Relaxed crystal structures

NpNi4As2 (P42/mnm), relaxed in r2SCAN:
{"group": "P4_2/mnm", "cell": {"a": 7.258, "c": 3.764}, "sites": [["Np", "2a", 0, 0, 0], ["Ni", "8i", 0.1511, 0.5892, 0], ["As", "4f", 0.2812, 0.2812, 0]]}
